Relaxed structures from a DFT study of TiCl4 adsorbed on a free monolayer of MoSe2

They can include metastable forms and reference structures, such as a clean host or a free molecule. Learned potentials proposed many of the starting structures, and made any amorphous part.

A slab (Cl4Mo16Se32Ti), relaxed in r2SCAN+rVV10 with the first atom held:
53
Lattice="13.2216 0 0 -6.6108 11.4502 0 0 0 24" pbc="T T F"
Se 1.653 0.954 5
Se 4.959 0.954 5.001
Se 8.264 0.954 5.002
Se 11.569 0.954 5.001
Se 0.001 3.817 5.001
Se 3.305 3.817 5.001
Se 6.611 3.817 5.002
Se 9.916 3.817 5.002
Se -1.652 6.679 5.002
Se 1.653 6.679 5.003
Se 4.957 6.679 5.001
Se 8.264 6.679 5.001
Se -3.305 9.542 5.001
Se 0 9.541 5.001
Se 3.305 9.541 5.002
Se 6.611 9.542 5.001
Mo 0 1.908 6.657
Mo 3.305 1.909 6.657
Mo 6.611 1.908 6.658
Mo 9.917 1.908 6.658
Mo -1.652 4.771 6.657
Mo 1.653 4.771 6.659
Mo 4.958 4.771 6.657
Mo 8.264 4.771 6.658
Mo -3.305 7.633 6.657
Mo 0 7.633 6.659
Mo 3.306 7.633 6.659
Mo 6.611 7.633 6.657
Mo -4.958 10.496 6.657
Mo -1.652 10.495 6.657
Mo 1.653 10.495 6.657
Mo 4.958 10.496 6.657
Se 1.653 0.954 8.313
Se 4.957 0.953 8.313
Se 8.264 0.953 8.313
Se 11.57 0.953 8.313
Se 0 3.816 8.315
Se 3.306 3.816 8.315
Se 6.61 3.817 8.313
Se 9.918 3.817 8.313
Se -1.653 6.679 8.315
Se 1.653 6.679 8.316
Se 4.959 6.679 8.315
Se 8.264 6.681 8.313
Se -3.305 9.542 8.314
Se 0 9.543 8.315
Se 3.306 9.543 8.315
Se 6.611 9.542 8.314
Cl 6.486 1.839 11.618
Cl 10.037 1.836 11.621
Cl 8.266 4.913 11.619
Ti 8.262 2.863 12.345
Cl 8.262 2.863 14.516

A slab (Cl4Mo16Se32Ti), relaxed in r2SCAN+rVV10 with the first atom held:
53
Lattice="13.2216 0 0 -6.6108 11.4502 0 0 0 24" pbc="T T F"
Se 1.653 0.954 5
Se 4.957 0.954 5.004
Se 8.261 0.954 5.004
Se 11.566 0.954 5.001
Se -0.002 3.816 5.001
Se 3.305 3.816 5.004
Se 6.609 3.816 5.006
Se 9.914 3.816 5.004
Se -1.654 6.679 5.004
Se 1.65 6.679 5.004
Se 4.956 6.677 5.004
Se 8.261 6.677 5.004
Se -3.307 9.54 5.001
Se -0.002 9.54 5.004
Se 3.303 9.54 5.002
Se 6.609 9.539 5.001
Mo -0.001 1.906 6.656
Mo 3.304 1.907 6.66
Mo 6.609 1.907 6.662
Mo 9.915 1.907 6.66
Mo -1.654 4.769 6.659
Mo 1.651 4.769 6.659
Mo 4.956 4.77 6.662
Mo 8.262 4.77 6.662
Mo -3.308 7.633 6.659
Mo -0.002 7.632 6.662
Mo 3.304 7.633 6.659
Mo 6.609 7.632 6.66
Mo -4.961 10.495 6.655
Mo -1.655 10.495 6.659
Mo 1.652 10.495 6.659
Mo 4.957 10.495 6.656
Se 1.65 0.952 8.314
Se 4.955 0.952 8.318
Se 8.263 0.952 8.318
Se 11.569 0.953 8.314
Se -0.002 3.812 8.313
Se 3.302 3.815 8.318
Se 6.609 3.816 8.319
Se 9.916 3.815 8.318
Se -1.658 6.677 8.315
Se 1.654 6.676 8.315
Se 4.956 6.68 8.318
Se 8.262 6.68 8.318
Se -3.311 9.543 8.313
Se -0.002 9.544 8.315
Se 3.307 9.543 8.314
Se 6.609 9.542 8.314
Cl -0.032 5.585 11.628
Cl -1.803 8.658 11.623
Cl 1.744 8.656 11.632
Ti -0.032 7.633 12.36
Cl -0.039 7.633 14.531
